Relaxed crystal structures

KFe(SO4)2 (C2/m), relaxed in r2SCAN+U:
{"group": "C2/m", "cell": {"a": 8.151, "b": 5.191, "c": 7.865, "beta": 95.35}, "sites": [["K", "2c", 0, 0, 0.5], ["Fe", "2a", 0, 0, 0], ["S", "4i", 0.3722, 0, 0.2026], ["O", "4i", 0.2398, 0, 0.0605], ["O", "4i", 0.313, 0, 0.3703], ["O", "8j", 0.477, 0.2324, 0.1831]]}

FeRuSb2O8 (Imm2), relaxed in r2SCAN+U:
{"group": "Imm2", "cell": {"a": 6.568, "b": 6.553, "c": 6.254}, "sites": [["Fe", "2a", 0, 0, 0], ["Sb", "2a", 0, 0, 0.4916], ["Ru", "2b", 0, 0.5, 0.2529], ["Sb", "2b", 0, 0.5, 0.7393], ["O", "4c", 0.3045, 0, 0.0003], ["O", "4c", 0.3075, 0, 0.4892], ["O", "4d", 0, 0.1955, 0.2501], ["O", "4d", 0, 0.1922, 0.7388]]}

FeTaV2O8 (Imm2), relaxed in r2SCAN+U:
{"group": "Imm2", "cell": {"a": 6.499, "b": 6.427, "c": 6.017}, "sites": [["Fe", "2a", 0, 0, 0], ["V", "2a", 0, 0, 0.5029], ["Ta", "2b", 0, 0.5, 0.2553], ["V", "2b", 0, 0.5, 0.7464], ["O", "4c", 0.3044, 0, 0.0023], ["O", "4c", 0.2962, 0, 0.5039], ["O", "4d", 0, 0.1943, 0.2609], ["O", "4d", 0, 0.2083, 0.7447]]}

FeTaV2O8 (Immm), relaxed in r2SCAN+U:
{"group": "Immm", "cell": {"a": 6.477, "b": 6.445, "c": 6.028}, "sites": [["Fe", "2a", 0, 0, 0], ["Ta", "2c", 0.5, 0.5, 0], ["V", "4j", 0.5, 0, 0.2435], ["O", "4e", 0.3095, 0, 0], ["O", "4f", 0.1947, 0.5, 0], ["O", "8l", 0, 0.2049, 0.2549]]}

FeRuTa2O8 (Imm2), relaxed in r2SCAN+U:
{"group": "Imm2", "cell": {"a": 6.688, "b": 6.645, "c": 6.066}, "sites": [["Fe", "2a", 0, 0, 0], ["Ta", "2a", 0, 0, 0.4945], ["Ru", "2b", 0, 0.5, 0.2566], ["Ta", "2b", 0, 0.5, 0.7354], ["O", "4c", 0.2943, 0, 0.0124], ["O", "4c", 0.3019, 0, 0.4949], ["O", "4d", 0, 0.1996, 0.2629], ["O", "4d", 0, 0.1986, 0.7451]]}

FeTa2VO8 (P2), relaxed in r2SCAN+U:
{"group": "P2", "cell": {"a": 4.641, "b": 5.608, "c": 5.044, "beta": 89.28}, "sites": [["Fe", "1c", 0.5, 0.665, 0], ["V", "1d", 0.5, 0.3496, 0.5], ["Ta", "1a", 0, 0.1821, 0], ["Ta", "1b", 0, 0.8296, 0.5], ["O", "2e", 0.2249, 0.119, 0.6693], ["O", "2e", 0.2235, 0.8897, 0.1716], ["O", "2e", 0.2669, 0.3877, 0.1615], ["O", "2e", 0.2711, 0.6206, 0.6618]]}

FeTaV2O8 (P2/m), relaxed in r2SCAN+U:
{"group": "P2/m", "cell": {"a": 9.183, "b": 3.013, "c": 4.584, "beta": 90.82}, "sites": [["Fe", "1a", 0, 0, 0], ["Ta", "1d", 0.5, 0, 0], ["V", "2n", 0.2317, 0.5, 0.5161], ["O", "2m", 0.1557, 0, 0.3043], ["O", "2m", 0.3476, 0, 0.6897], ["O", "2n", 0.102, 0.5, 0.7914], ["O", "2n", 0.4006, 0.5, 0.1966]]}

FeNbV2O8 (P2/m), relaxed in r2SCAN+U:
{"group": "P2/m", "cell": {"a": 9.184, "b": 3.012, "c": 4.585, "beta": 90.81}, "sites": [["Fe", "1a", 0, 0, 0], ["Nb", "1d", 0.5, 0, 0], ["V", "2n", 0.2317, 0.5, 0.516], ["O", "2m", 0.1555, 0, 0.3044], ["O", "2m", 0.3475, 0, 0.6895], ["O", "2n", 0.1022, 0.5, 0.7917], ["O", "2n", 0.4005, 0.5, 0.1967]]}

FeNbV2O8 (Imm2), relaxed in r2SCAN+U:
{"group": "Imm2", "cell": {"a": 6.027, "b": 6.438, "c": 6.537}, "sites": [["Fe", "2a", 0, 0, 0], ["Nb", "2b", 0, 0.5, 0.4631], ["V", "4c", 0.2563, 0, 0.4746], ["O", "4d", 0, 0.3097, 0.0061], ["O", "4d", 0, 0.1948, 0.5015], ["O", "4c", 0.2566, 0, 0.2053], ["O", "4c", 0.2475, 0, 0.7981]]}

FeNbV2O8 (P2), relaxed in r2SCAN+U:
{"group": "P2", "cell": {"a": 4.571, "b": 5.517, "c": 4.922, "beta": 89.18}, "sites": [["Fe", "1c", 0.5, 0.665, 0], ["V", "1d", 0.5, 0.3467, 0.5], ["Nb", "1a", 0, 0.1662, 0], ["V", "1b", 0, 0.8204, 0.5], ["O", "2e", 0.2395, 0.109, 0.6692], ["O", "2e", 0.2152, 0.8736, 0.1836], ["O", "2e", 0.2756, 0.3712, 0.1706], ["O", "2e", 0.2654, 0.6008, 0.6571]]}

FeNbV2O8 (Cm), relaxed in r2SCAN+U:
{"group": "Cm", "cell": {"a": 12.401, "b": 3.822, "c": 6.473, "beta": 106.86}, "sites": [["Fe", "2a", 0.197, 0, 0.292], ["V", "2a", 0.1061, 0, 0.7165], ["V", "2a", 0.7891, 0, 0.7008], ["Nb", "2a", 0.9005, 0, 0.2986], ["O", "2a", 0.1329, 0, 0.983], ["O", "2a", 0.8561, 0, -0.0318], ["O", "2a", 0.2533, 0, 0.6414], ["O", "2a", 0.7379, 0, 0.3472], ["O", "2a", 0.0536, 0, 0.3481], ["O", "2a", 0.9385, 0, 0.6138], ["O", "2a", 0.3604, 0, 0.2696], ["O", "2a", 0.6322, 0, 0.6787]]}

FeTaV2O8 (P1), relaxed in r2SCAN+U:
{"group": "P1", "cell": {"a": 4.588, "b": 5.478, "c": 5.48, "alpha": 66.62, "beta": 89.83, "gamma": 89.6}, "sites": [["Fe", "1a", 0, 0, 0], ["Ta", "1a", 0.5029, 0.4961, 0.0236], ["V", "1a", 0.017, 0.4882, 0.5239], ["V", "1a", 0.5109, 0.9886, 0.4987], ["O", "1a", 0.1829, 0.6429, 0.1705], ["O", "1a", 0.1951, 0.159, 0.6468], ["O", "1a", 0.2819, 0.653, 0.6583], ["O", "1a", 0.3009, 0.1519, 0.1604], ["O", "1a", 0.6758, 0.8504, 0.8574], ["O", "1a", 0.6981, 0.3516, 0.3627], ["O", "1a", 0.7791, 0.847, 0.3719], ["O", "1a", 0.7979, 0.3542, 0.8518]]}

FeTaV2O8 (Cm), relaxed in r2SCAN+U:
{"group": "Cm", "cell": {"a": 12.396, "b": 3.824, "c": 6.471, "beta": 106.96}, "sites": [["Fe", "2a", 0.197, 0, 0.292], ["V", "2a", 0.1083, 0, 0.7158], ["V", "2a", 0.792, 0, 0.7032], ["Ta", "2a", 0.9007, 0, 0.2996], ["O", "2a", 0.1351, 0, 0.9828], ["O", "2a", 0.8587, 0, 0.9718], ["O", "2a", 0.2561, 0, 0.6428], ["O", "2a", 0.7397, 0, 0.3459], ["O", "2a", 0.0556, 0, 0.3512], ["O", "2a", 0.9401, 0, 0.6156], ["O", "2a", 0.3629, 0, 0.2719], ["O", "2a", 0.6352, 0, 0.6795]]}
